Relaxed structures from a DFT study of interstitial H in amorphous In-Ga oxide (In:Ga = 1:1)

They can include metastable forms and reference structures, such as a clean host or a free molecule. Learned potentials proposed many of the starting structures, and made any amorphous part.

A periodic cell (Ga36HIn36O108, charge +1), relaxed in r2SCAN:
181
Lattice="13.2129 0 0 0 13.2129 0 0 0 13.2129" pbc="T T T"
O 2.814 7.895 0.067
O 1.969 11.004 0.145
O 5.814 0.189 0.169
Ga 13.177 5.313 0.187
In 8.148 8.411 0.172
O 11.79 11.529 0.153
O 8.936 12.119 0.236
In 4.699 2.088 0.5
O 13.056 3.532 0.544
O 2.759 0.895 0.65
O 11.324 1.292 0.612
O 6.358 3.596 0.561
Ga 12.629 13.088 0.695
O 10.062 7.581 0.815
Ga 2.874 6.3 0.953
In 13.197 10.123 1.002
In 9.996 5.518 1.228
O 6.676 7.28 1.165
In 3.189 9.598 1.185
O 1.191 5.828 1.509
Ga 2.386 12.456 1.528
O 3.486 3.468 1.641
Ga 6.773 0.214 1.726
O 8.317 1.377 1.734
O 4.475 5.991 1.881
O 8.83 9.639 1.864
Ga 9.018 11.446 1.932
O 0.52 12.105 1.986
O 3.824 11.463 2.134
O 0.13 1.329 2.164
In 11.943 2.893 2.238
O 8.285 5.126 2.32
O 1.363 9.203 2.322
In 2.005 2.252 2.357
In 7.37 3.263 2.4
Ga 10.236 8.575 2.415
O 5.617 1.438 2.535
O 11.443 4.9 2.567
Ga 5.537 7.436 2.613
O 11.768 9.554 2.622
O 4.397 8.818 2.664
O 7.453 12.126 2.804
O 10.31 12.274 3
Ga 4.153 4.348 3.166
O 2.484 0.351 3.343
Ga 1.056 5.341 3.297
O 0.593 3.56 3.536
O 9.914 7.251 3.602
In 9.275 0.794 3.695
O 5.904 4.16 3.663
O 10.872 2.139 3.826
In 4.691 10.589 3.77
In 0.41 0.144 3.858
O 2.815 5.443 3.885
In 8.116 6.209 4.103
In 0.591 8.594 4.114
In 4.422 0.916 4.197
O 0.027 6.548 4.16
O 8.31 2.692 4.271
O 3.381 2.779 4.252
O 6.259 7.112 4.262
In 11.268 10.782 4.299
O 6.506 9.776 4.367
In 11.316 5.964 4.571
O 9.359 10.401 4.902
In 7.455 11.497 5.003
O 9.519 4.99 5.14
O 5.203 12.393 5.061
O 2.288 7.63 5.228
O 12.645 12.108 5.154
Ga 10.163 3.193 5.252
O 12.053 8.986 5.272
O 8.364 0.04 5.416
Ga 0.293 3.22 5.423
In 6.726 3.417 5.454
O 1.351 10.099 5.516
O 0.2 1.405 5.612
O 11.914 4.112 5.745
Ga 6.455 8.477 5.701
O 4.098 10.158 5.698
Ga 2.756 5.918 5.771
O 5.152 2.067 6.015
O 8.274 7.802 5.963
Ga 3.537 3.173 6.096
O 1.748 4.184 6.098
O 4.378 4.893 6.235
Ga 2.743 9.086 6.187
O 7.163 5.272 6.363
Ga 9.037 9.444 6.409
Ga 0.836 11.546 6.424
O 10.294 1.759 6.479
Ga 4.241 11.801 6.701
O 2.422 12.537 6.699
O 11.14 6.674 6.808
O 7.407 10.222 6.853
In 11.936 0.515 6.992
O 7.528 2.24 7.011
Ga 11.87 8.389 7.003
O 5.397 7.732 7.092
Ga 8.846 0.643 7.157
In 9.005 6.22 7.177
Ga 5.642 5.878 7.258
Ga 5.972 1.244 7.645
O 2.583 6.186 7.631
O 10.441 9.473 7.602
O 10.197 12.548 7.652
O 4.521 0.151 7.836
O 2.977 2.512 7.767
O 9.709 4.382 7.824
O 13.009 12.063 7.788
In 11.737 4.747 7.949
O 2.827 8.819 7.977
Ga 2.762 0.663 8.067
O 13.193 3.139 8.065
O 4.853 10.806 8.144
O 7.274 13.081 8.093
O 0.022 8.629 8.169
In 1.799 4.285 8.34
Ga 1.491 7.478 8.397
In 8.072 3.421 8.627
Ga 4.591 9.034 8.605
H 12.983 2.44 8.722
O 0.251 5.791 8.664
Ga 10.366 11.04 8.683
In 6.837 11.069 8.803
O 6.16 5.09 8.908
O 8.311 6.975 9.022
O 9.063 1.579 9.057
O 12.131 0.961 9.217
O 6.202 2.2 9.34
O 1.834 0.429 9.593
O 6.252 9.078 9.596
O 8.799 10.593 9.556
In 0.072 12.488 9.866
Ga 10.544 1.176 10.028
O 3.115 4.665 9.989
In 4.967 3.687 10.144
O 11.581 11 10.112
O 11.597 4.78 10.184
In 7.566 0.613 10.279
Ga 7.438 5.896 10.319
O 1.362 7.546 10.274
In 8.403 8.664 10.351
O 3.803 9.092 10.437
In 12.989 9.204 10.403
O 1.095 10.768 10.388
O 8.554 4.289 10.471
Ga 12.951 6.098 10.457
O 11.752 7.517 10.584
O 6.504 12.154 10.7
O 9.731 13.115 11.106
O 1.283 2.745 11.303
Ga 10.258 4.299 11.291
In 3.118 7.188 11.303
O 10.78 2.462 11.362
Ga 5.551 9.054 11.429
In 2.843 10.76 11.399
O 3.739 12.635 11.425
O 6.307 4.705 11.486
In 2.393 0.97 11.623
Ga 2.41 4.133 11.655
O 8.12 6.923 11.71
O 5.197 7.226 11.673
O 3.932 2.644 11.78
O 0.894 5.424 11.801
O 9.898 9.143 11.909
In 10.26 11.202 11.942
O 7.84 1.815 11.977
O 7.23 9.568 11.996
Ga 5.372 12.104 12.141
O 0.268 0.312 12.191
In 12.675 2.269 12.163
Ga 7.63 3.599 12.288
Ga 11.214 7.822 12.405
O 3.44 5.353 12.643
O 12.743 8.85 12.631
O 4.707 10.383 12.58
O 9.313 4.174 12.941
O 11.537 5.911 12.855
In 9.419 0.94 13.065
In 5.678 5.816 13.186

A periodic cell (Ga36HIn36O108, charge +1), relaxed in HSE06:
181
Lattice="13.2129 0 0 0 13.2129 0 0 0 13.2129" pbc="T T T"
O 11.786 11.54 0.144
O 5.825 0.21 0.187
Ga 0 5.331 0.188
O 2.781 7.886 0.15
In 8.152 8.425 0.15
O 1.985 10.986 0.19
O 8.941 12.072 0.237
In 4.704 2.082 0.508
O 12.928 3.576 0.531
O 11.302 1.285 0.588
O 6.388 3.508 0.604
O 2.771 0.886 0.679
Ga 12.624 13.097 0.666
O 10.029 7.577 0.798
Ga 2.912 6.247 0.945
In 13.176 10.152 1.025
In 10.064 5.497 1.122
O 6.742 7.263 1.195
In 3.127 9.57 1.285
O 1.241 5.769 1.512
Ga 2.388 12.453 1.548
O 3.493 3.461 1.65
Ga 6.742 0.187 1.769
O 8.31 1.316 1.776
O 4.525 5.971 1.844
O 8.803 9.619 1.86
Ga 8.971 11.425 1.942
O 0.51 12.141 1.966
O 0.13 1.365 2.158
O 8.357 5.044 2.207
O 3.777 11.424 2.199
In 11.955 2.924 2.267
In 2.025 2.237 2.368
In 7.383 3.219 2.426
Ga 10.233 8.584 2.375
O 1.313 9.233 2.377
O 5.599 1.412 2.569
O 11.399 4.91 2.582
Ga 5.555 7.414 2.597
O 11.73 9.59 2.591
O 4.436 8.804 2.685
O 7.371 12.034 2.789
O 10.252 12.252 3.02
Ga 4.179 4.316 3.174
Ga 1.099 5.336 3.311
O 2.469 0.358 3.368
O 0.611 3.564 3.533
O 9.963 7.283 3.598
In 9.297 0.797 3.718
O 5.933 4.151 3.679
In 0.39 0.164 3.836
O 10.848 2.169 3.81
In 4.723 10.579 3.795
O 2.862 5.442 3.879
In 8.215 6.21 3.893
O 0.044 6.536 4.148
In 4.418 0.902 4.219
O 3.398 2.773 4.248
O 6.353 7.012 4.207
In 0.611 8.574 4.168
O 8.31 2.703 4.292
In 11.258 10.763 4.29
O 6.488 9.718 4.445
In 11.324 5.965 4.562
O 9.366 10.329 4.884
In 7.489 11.438 5.01
O 9.452 5.033 5.127
O 12.675 12.072 5.094
O 5.207 12.391 5.065
O 2.329 7.623 5.228
Ga 10.146 3.21 5.259
O 12.056 8.969 5.256
Ga 0.276 3.222 5.414
O 8.377 13.202 5.385
In 6.727 3.422 5.476
O 0.148 1.409 5.586
O 1.318 10.03 5.611
O 11.892 4.125 5.699
Ga 6.468 8.326 5.651
O 4.033 10.206 5.685
Ga 2.777 5.913 5.772
O 5.151 2.08 6.014
O 8.271 7.773 5.987
Ga 3.536 3.173 6.084
O 1.734 4.198 6.067
Ga 2.765 9.067 6.217
O 4.383 4.887 6.253
O 10.28 1.725 6.434
Ga 9.036 9.422 6.423
Ga 0.843 11.554 6.394
Ga 4.242 11.815 6.695
O 2.419 12.54 6.698
O 7.147 4.995 6.813
O 11.158 6.674 6.79
O 7.507 10.324 6.897
In 11.915 0.514 6.987
O 7.543 2.148 6.956
O 5.404 7.682 7.026
Ga 11.89 8.392 6.996
Ga 8.832 0.6 7.128
In 9.009 6.193 7.162
Ga 5.573 5.863 7.388
Ga 5.966 1.249 7.638
O 2.57 6.166 7.624
O 10.462 9.467 7.588
O 10.194 12.534 7.65
O 2.907 2.487 7.695
O 9.786 4.35 7.729
O 13.012 12.081 7.747
O 4.511 0.168 7.828
In 11.766 4.798 7.93
O 13.169 3.165 8.033
O 2.869 8.776 7.998
Ga 2.75 0.662 8.06
O 4.884 10.829 8.128
O 7.265 13.094 8.117
O 0.041 8.6 8.17
In 1.792 4.268 8.308
Ga 1.504 7.452 8.423
In 8.125 3.407 8.479
H 12.947 2.453 8.666
O 0.271 5.788 8.698
Ga 4.569 9.105 8.673
Ga 10.364 11.022 8.678
In 6.863 11.089 8.812
O 9.074 1.575 9.044
O 8.338 6.974 9
O 12.13 0.949 9.175
O 5.864 5.382 9.152
O 6.208 2.296 9.278
O 1.832 0.45 9.597
O 6.232 9.102 9.611
O 8.812 10.571 9.569
In 0.089 12.489 9.812
O 3.07 4.533 9.947
Ga 10.551 1.143 10.009
O 11.525 4.871 10.134
O 11.599 11.003 10.087
In 7.555 0.679 10.246
In 4.972 3.717 10.205
O 8.476 4.294 10.316
Ga 7.383 5.91 10.271
O 1.392 7.566 10.292
In 8.399 8.652 10.342
In 13.028 9.229 10.398
O 1.112 10.803 10.41
Ga 12.926 6.109 10.47
O 3.789 9.164 10.482
O 11.794 7.566 10.595
O 6.511 12.222 10.69
Ga 10.167 4.246 11.119
O 9.765 13.106 11.12
O 10.821 2.484 11.263
O 1.273 2.741 11.415
In 3.106 7.287 11.374
O 3.73 12.676 11.446
Ga 5.562 9.121 11.459
In 2.843 10.812 11.459
In 2.381 0.991 11.639
Ga 2.391 4.149 11.63
O 6.33 4.686 11.568
O 8.021 6.945 11.669
O 3.949 2.639 11.801
O 0.877 5.416 11.782
O 5.15 7.328 11.779
O 9.906 9.141 11.901
In 10.281 11.191 11.928
O 7.9 1.82 11.966
O 7.257 9.592 11.989
Ga 5.383 12.158 12.13
O 0.266 0.333 12.2
In 12.639 2.27 12.189
Ga 7.621 3.577 12.344
Ga 11.253 7.873 12.41
O 3.436 5.38 12.586
O 12.761 8.918 12.63
O 4.739 10.453 12.578
O 9.32 4.242 12.801
O 11.622 6.029 12.901
In 9.4 0.865 13.085
In 5.728 5.883 13.164

A periodic cell (Ga36HIn36O108, charge +1), relaxed in r2SCAN:
181
Lattice="13.2129 0 0 0 13.2129 0 0 0 13.2129" pbc="T T T"
In 5.637 5.775 0.003
O 12.969 3.255 0.076
O 2.619 7.896 0.06
O 1.963 10.967 0.119
O 5.796 0.183 0.2
In 8.136 8.383 0.196
Ga 12.945 5.068 0.28
O 8.971 12.079 0.253
In 4.682 2.091 0.504
Ga 12.681 13.193 0.501
O 2.783 0.931 0.603
O 6.313 3.614 0.564
O 11.18 1.052 0.824
O 10.11 7.546 0.771
Ga 2.789 6.27 0.921
In 0.012 10.242 1.071
In 9.943 5.501 1.231
O 6.742 7.18 1.197
In 3.2 9.602 1.164
O 1.165 5.651 1.455
Ga 2.411 12.523 1.521
O 3.516 3.501 1.647
Ga 6.746 0.19 1.763
O 8.283 1.339 1.76
In 11.898 2.764 1.924
O 11.787 4.868 1.906
O 4.423 6.046 1.862
O 8.84 9.597 1.856
O 0.526 12.201 1.869
O 0.213 1.391 2.046
Ga 8.974 11.425 1.954
O 3.817 11.481 2.107
In 2.029 2.322 2.405
In 7.341 3.22 2.399
O 8.337 5.04 2.385
Ga 10.279 8.556 2.368
O 1.385 9.289 2.386
O 5.621 1.451 2.556
Ga 5.546 7.428 2.584
O 4.5 8.878 2.586
O 11.753 9.608 2.567
O 7.37 12.039 2.802
O 10.256 12.26 3.023
Ga 4.15 4.385 3.18
O 2.487 0.379 3.312
Ga 1.014 5.3 3.271
O 9.963 7.151 3.471
O 0.599 3.543 3.558
In 9.356 0.854 3.681
O 10.869 2.297 3.682
O 5.914 4.205 3.657
In 4.713 10.627 3.746
In 0.347 0.221 3.761
O 2.793 5.476 3.875
O 0.001 6.583 4.038
In 8.133 6.171 4.103
In 4.409 0.926 4.203
O 6.302 7.125 4.226
In 0.634 8.607 4.163
O 8.332 2.736 4.282
O 3.421 2.803 4.252
In 11.258 10.787 4.271
O 6.458 9.819 4.515
In 11.352 6.265 4.824
O 9.354 10.371 4.841
O 12.784 11.979 4.949
In 7.484 11.56 5.039
O 5.246 12.416 5.05
Ga 10.223 3.298 5.161
O 9.577 5.096 5.169
O 11.945 8.786 5.176
O 2.289 7.655 5.266
O 8.5 0.069 5.436
O 0.165 1.409 5.497
Ga 0.282 3.248 5.5
In 6.735 3.436 5.453
O 11.922 4.264 5.632
O 3.83 10.297 5.579
Ga 6.486 8.403 5.671
Ga 2.74 5.908 5.77
O 1.088 9.977 5.869
O 5.163 2.082 6.022
O 8.318 7.858 5.988
Ga 3.549 3.196 6.106
O 1.818 4.165 6.08
O 4.414 4.915 6.227
O 7.197 5.324 6.319
Ga 2.663 9.122 6.273
Ga 9.076 9.511 6.413
Ga 0.785 11.687 6.392
O 10.348 1.929 6.481
O 2.424 12.597 6.647
Ga 4.229 11.823 6.651
O 11.132 6.755 6.934
O 7.557 10.4 6.909
O 7.537 2.304 7.034
Ga 11.902 8.467 6.993
O 5.455 7.731 7.099
Ga 8.914 0.768 7.17
In 9.007 6.262 7.217
In 12.143 1.049 7.289
Ga 5.676 5.87 7.252
O 10.548 9.661 7.53
Ga 5.975 1.271 7.644
O 2.526 6.092 7.624
O 13.132 3.013 7.663
O 4.541 0.134 7.827
O 3.016 2.504 7.794
O 13.04 12.386 7.765
O 9.713 4.475 7.938
In 11.754 4.586 7.942
O 10.287 12.844 7.927
O 2.888 8.725 8.022
O 4.909 10.758 8.015
Ga 2.78 0.65 8.06
O 7.293 13.142 8.1
O 0.061 8.541 8.16
In 1.73 4.13 8.384
Ga 1.535 7.38 8.434
Ga 4.64 9.032 8.607
In 8.047 3.495 8.676
O 0.228 5.655 8.733
Ga 10.36 11.181 8.682
In 6.849 11.124 8.795
O 6.254 5.073 8.885
O 9.012 1.679 9.097
O 8.322 7.018 9.063
O 6.151 2.231 9.347
O 1.892 0.34 9.591
O 12.163 1.095 9.576
O 6.277 9.12 9.618
O 8.827 10.618 9.552
In 0.083 12.495 9.911
O 3.174 4.841 9.978
Ga 10.421 1.099 10.064
In 4.955 3.754 10.137
O 11.615 10.991 10.065
In 12.973 9.174 10.195
In 7.488 0.645 10.268
O 11.771 4.392 10.292
O 1.374 7.518 10.294
Ga 7.542 5.911 10.385
In 8.42 8.717 10.359
O 3.836 9.122 10.446
O 1.07 10.719 10.387
Ga 12.94 5.944 10.517
O 8.629 4.325 10.559
O 11.832 7.459 10.575
O 6.456 12.154 10.691
O 1.437 2.879 10.755
O 9.584 13.035 11.079
In 3.165 7.213 11.296
In 12.732 2.433 11.362
In 2.836 10.777 11.385
O 10.61 2.321 11.519
Ga 10.311 4.241 11.474
O 6.33 4.753 11.479
Ga 5.581 9.105 11.452
O 3.724 12.646 11.451
In 2.419 1.047 11.567
Ga 2.388 4.223 11.594
O 8.239 6.963 11.742
O 3.899 2.702 11.789
O 5.214 7.299 11.788
O 0.835 5.418 11.928
O 10.012 9.138 11.858
In 10.255 11.207 11.938
O 0.309 0.469 12.041
O 7.734 1.79 11.999
O 7.282 9.586 12.02
Ga 5.354 12.123 12.16
Ga 7.603 3.58 12.299
Ga 11.115 7.675 12.316
O 3.454 5.384 12.625
O 11.331 5.737 12.575
O 4.717 10.392 12.601
H 0.37 8.029 12.916
O 12.786 8.588 12.872
In 9.386 0.947 13.045
O 9.236 4.05 13.076
O 11.964 11.523 13.141

A periodic cell (Ga36HIn36O108, charge +1), relaxed in HSE06:
181
Lattice="13.2129 0 0 0 13.2129 0 0 0 13.2129" pbc="T T T"
O 12.872 3.265 0.061
O 2.603 7.9 0.138
O 5.797 0.198 0.212
In 8.134 8.377 0.187
O 1.977 10.961 0.171
Ga 12.973 5.068 0.301
O 8.974 12.067 0.265
In 4.68 2.091 0.5
Ga 12.666 13.181 0.495
O 2.787 0.931 0.628
O 6.323 3.6 0.576
O 11.172 1.053 0.796
O 10.064 7.548 0.79
Ga 2.805 6.232 0.907
In 10.009 5.476 1.081
In 13.207 10.272 1.122
O 6.761 7.157 1.183
In 3.157 9.594 1.255
O 1.188 5.625 1.461
Ga 2.414 12.526 1.539
O 3.518 3.499 1.644
Ga 6.754 0.198 1.768
O 8.294 1.332 1.753
O 4.442 6.038 1.828
In 11.87 2.751 1.915
O 11.767 4.836 1.931
O 8.804 9.595 1.86
O 0.522 12.233 1.866
Ga 8.963 11.418 1.965
O 0.205 1.419 2.072
O 3.782 11.461 2.175
O 8.439 4.979 2.29
In 2.034 2.32 2.394
In 7.362 3.207 2.386
Ga 10.242 8.563 2.377
O 1.351 9.319 2.445
O 5.625 1.449 2.563
Ga 5.562 7.414 2.556
O 4.54 8.877 2.6
O 11.704 9.628 2.552
O 7.368 12.048 2.818
O 10.241 12.258 3.029
Ga 4.169 4.369 3.175
O 2.485 0.403 3.325
Ga 1.051 5.315 3.28
O 0.638 3.562 3.55
O 9.977 7.192 3.527
O 5.944 4.211 3.637
In 9.356 0.845 3.675
O 10.87 2.271 3.691
In 0.355 0.244 3.765
In 4.739 10.617 3.776
O 2.832 5.489 3.866
In 8.204 6.124 3.971
O 0.026 6.577 4.065
In 4.415 0.929 4.195
O 3.449 2.81 4.242
O 6.4 7.089 4.16
In 0.657 8.603 4.217
O 8.332 2.724 4.269
In 11.264 10.79 4.261
O 6.45 9.816 4.605
In 11.362 6.24 4.804
O 9.368 10.351 4.818
O 12.826 11.958 4.903
In 7.515 11.56 5.049
O 5.248 12.427 5.044
O 9.568 5.079 5.144
Ga 10.237 3.275 5.165
O 11.977 8.814 5.175
O 2.336 7.672 5.258
O 8.566 0.048 5.45
Ga 0.294 3.273 5.447
In 6.744 3.432 5.429
O 0.172 1.44 5.492
O 11.919 4.257 5.618
Ga 6.504 8.311 5.631
O 3.792 10.332 5.571
Ga 2.746 5.919 5.764
O 1.092 9.956 5.935
O 5.169 2.102 6.012
O 1.817 4.176 6.044
O 8.319 7.88 6.035
Ga 3.546 3.204 6.093
O 4.389 4.929 6.253
Ga 2.688 9.121 6.298
O 7.201 5.248 6.404
Ga 9.084 9.529 6.41
Ga 0.787 11.685 6.378
O 10.375 1.908 6.508
Ga 4.231 11.836 6.642
O 2.415 12.591 6.655
O 11.145 6.757 6.901
O 7.682 10.551 6.942
O 7.543 2.278 6.991
Ga 11.917 8.473 6.983
O 5.466 7.698 7.051
Ga 8.911 0.763 7.187
In 9.007 6.267 7.196
In 12.21 1.124 7.296
Ga 5.673 5.86 7.273
O 10.575 9.683 7.503
Ga 5.968 1.272 7.622
O 2.421 6.089 7.598
O 2.958 2.49 7.735
O 13.126 3.068 7.68
O 13.018 12.42 7.719
O 4.53 0.146 7.801
O 9.734 4.494 7.925
In 11.762 4.639 7.934
Ga 2.772 0.653 8.049
O 2.926 8.685 8.032
O 4.949 10.77 7.985
O 10.243 12.87 8.135
O 7.282 13.162 8.106
O 0.058 8.523 8.171
In 1.71 4.149 8.344
Ga 1.52 7.374 8.481
In 8.033 3.502 8.577
Ga 4.621 9.094 8.656
Ga 10.35 11.125 8.722
O 0.191 5.645 8.842
In 6.874 11.137 8.805
O 6.205 5.106 8.926
O 8.332 7.002 9.05
O 8.99 1.703 9.097
O 6.132 2.252 9.301
O 1.9 0.345 9.586
O 12.188 1.071 9.562
O 6.258 9.135 9.627
O 8.823 10.544 9.562
Ga 10.406 0.883 9.901
O 3.142 4.722 9.906
In 0.107 12.485 9.86
In 4.943 3.732 10.15
O 11.637 10.972 10.068
In 7.461 0.696 10.245
In 13.014 9.185 10.191
O 11.679 4.385 10.33
Ga 7.497 5.893 10.336
O 1.417 7.588 10.318
In 8.401 8.675 10.371
O 1.086 10.743 10.407
O 8.518 4.266 10.464
O 3.828 9.206 10.479
Ga 12.816 5.91 10.614
O 11.854 7.516 10.608
O 6.45 12.2 10.675
O 1.399 2.831 10.87
O 9.559 12.96 11.067
Ga 10.171 3.994 11.281
O 10.578 2.169 11.419
In 12.685 2.357 11.395
In 3.14 7.325 11.369
In 2.829 10.823 11.444
Ga 2.355 4.245 11.549
O 6.296 4.745 11.497
Ga 5.58 9.157 11.473
O 3.714 12.678 11.474
In 2.407 1.06 11.58
O 8.138 6.95 11.712
O 3.922 2.686 11.793
O 5.167 7.366 11.826
O 0.844 5.407 11.914
O 9.996 9.128 11.896
O 7.737 1.785 11.997
O 7.292 9.583 12.023
In 10.253 11.18 11.962
O 0.308 0.443 12.06
Ga 5.36 12.159 12.151
Ga 7.553 3.567 12.307
Ga 11.184 7.752 12.374
O 3.444 5.413 12.568
O 4.738 10.445 12.613
O 11.508 5.902 12.654
O 9.256 4.076 12.926
O 12.829 8.665 12.905
In 9.391 0.898 12.996
H 0.387 8.08 12.973
In 5.637 5.814 13.179
O 11.944 11.515 13.168

A periodic cell (Ga36HIn36O108, charge -1), relaxed in r2SCAN:
181
Lattice="13.2129 0 0 0 13.2129 0 0 0 13.2129" pbc="T T T"
O 2.75 7.865 0.082
O 1.95 10.993 0.096
O 5.753 0.195 0.172
O 12.858 3.424 0.207
Ga 13.147 5.215 0.219
In 8.061 8.391 0.17
O 8.935 12.095 0.244
Ga 12.675 0.081 0.539
In 4.642 2.113 0.472
O 2.774 0.944 0.593
O 6.295 3.621 0.551
O 11.169 1.174 0.837
O 9.95 7.584 0.789
Ga 2.84 6.287 1.006
In 13.158 10.237 0.958
In 9.987 5.513 1.209
O 6.655 7.215 1.174
In 3.13 9.595 1.173
O 1.183 5.692 1.534
Ga 2.391 12.522 1.468
Ga 6.726 0.238 1.722
O 8.269 1.371 1.711
O 3.527 3.478 1.695
O 8.711 9.623 1.878
Ga 8.943 11.428 1.934
O 0.519 12.209 1.85
O 0.2 1.421 2.044
O 4.444 6.013 1.951
In 11.893 2.839 2.053
O 3.779 11.475 2.098
O 8.312 5.084 2.338
O 1.301 9.289 2.338
In 2.047 2.303 2.445
In 7.352 3.248 2.373
Ga 10.151 8.574 2.38
O 11.49 4.857 2.487
O 11.65 9.606 2.473
O 5.6 1.464 2.554
Ga 5.518 7.44 2.613
O 4.433 8.87 2.605
O 7.393 12.143 2.811
O 10.251 12.235 2.983
Ga 4.171 4.359 3.239
O 2.484 0.384 3.333
Ga 1.044 5.284 3.339
In 9.3 0.788 3.634
O 0.627 3.522 3.597
O 9.878 7.219 3.551
In 0.335 0.192 3.736
O 10.885 2.129 3.749
O 5.957 4.213 3.675
In 4.72 10.638 3.716
O 2.797 5.437 3.912
In 8.087 6.154 4.117
In 0.641 8.587 4.144
In 4.401 0.961 4.238
O 8.324 2.666 4.246
O 0.048 6.553 4.154
In 11.253 10.755 4.22
O 3.463 2.833 4.329
O 6.284 7.169 4.256
O 6.514 9.839 4.377
In 11.319 5.98 4.497
O 9.349 10.416 4.874
O 12.808 11.917 4.896
In 7.468 11.565 5.023
O 5.223 12.423 5.048
O 9.542 4.977 5.141
O 11.983 8.904 5.149
Ga 10.21 3.183 5.152
O 2.391 7.642 5.179
In 6.765 3.412 5.445
O 8.534 0.029 5.46
O 0.129 1.367 5.472
Ga 0.352 3.19 5.553
O 11.934 4.157 5.587
O 4.044 10.18 5.614
Ga 6.487 8.525 5.686
Ga 2.752 5.913 5.791
O 1.186 9.915 5.777
O 8.303 7.837 5.981
O 5.188 2.114 6.076
O 1.865 4.127 6.167
O 4.413 4.997 6.215
Ga 2.757 9.082 6.206
Ga 3.587 3.198 6.29
O 7.226 5.307 6.3
Ga 9.054 9.485 6.396
Ga 0.758 11.574 6.356
O 10.352 1.894 6.545
H 2.392 1.67 6.634
Ga 4.239 11.776 6.674
O 2.42 12.328 6.691
O 11.163 6.689 6.763
O 7.426 10.265 6.841
Ga 11.887 8.414 6.922
O 7.573 2.269 7.006
O 5.444 7.775 7.083
Ga 8.91 0.735 7.196
Ga 5.707 5.924 7.194
In 9.054 6.258 7.189
In 12.182 1.061 7.287
O 10.52 9.607 7.507
O 13.167 3.018 7.646
O 2.361 6.181 7.608
Ga 5.966 1.256 7.665
In 11.792 4.648 7.746
O 12.986 12.334 7.686
O 4.483 0.17 7.77
Ga 2.695 0.667 7.851
O 9.77 4.496 8.002
O 2.872 8.783 7.988
O 4.883 10.786 8.098
O 10.255 12.825 8.075
O 7.275 13.1 8.07
O 13.168 8.579 8.191
O 3.511 3.079 8.254
Ga 1.481 7.536 8.438
In 1.746 4.243 8.481
In 8.06 3.473 8.622
Ga 4.612 9.033 8.623
Ga 10.365 11.093 8.697
O 6.232 5.1 8.827
O 0.12 5.596 8.806
In 6.841 11.091 8.795
O 8.3 6.981 9.028
O 9.01 1.658 9.099
O 6.207 2.219 9.331
O 1.867 0.439 9.453
O 12.194 1.066 9.549
O 8.786 10.527 9.465
O 6.243 9.087 9.614
In 0.114 12.477 9.799
Ga 10.432 0.904 9.947
In 4.822 3.75 9.881
O 3.16 5.121 10.131
O 11.598 10.986 10.088
In 7.485 0.654 10.278
Ga 7.415 5.888 10.325
O 1.302 7.569 10.284
O 1.082 10.738 10.312
In 8.376 8.66 10.359
O 3.784 9.079 10.439
In 12.938 9.161 10.414
O 8.526 4.276 10.505
O 11.77 4.391 10.606
Ga 12.884 5.983 10.57
O 11.706 7.408 10.625
O 6.433 12.169 10.67
O 1.401 2.957 10.779
O 9.53 12.963 11.053
In 3.096 7.121 11.281
O 10.578 2.178 11.447
Ga 10.164 4.024 11.362
O 6.225 4.697 11.413
Ga 5.517 9.067 11.445
In 2.812 10.76 11.364
O 3.675 12.657 11.405
In 2.398 1.079 11.464
In 12.696 2.492 11.46
Ga 2.464 4.221 11.634
O 3.87 2.709 11.726
O 8.066 6.931 11.706
O 5.163 7.26 11.736
O 0.941 5.476 11.888
O 9.888 9.143 11.88
O 7.737 1.794 12.011
O 7.205 9.59 12
In 10.267 11.185 11.965
O 0.324 0.585 12.085
Ga 5.311 12.134 12.12
Ga 7.52 3.586 12.254
Ga 11.187 7.822 12.435
O 12.671 8.931 12.603
O 4.674 10.411 12.562
O 3.47 5.312 12.774
In 9.408 0.937 13.017
O 9.227 4.114 12.989
O 11.579 6.016 12.989
In 5.614 5.778 13.178
O 11.909 11.68 13.161
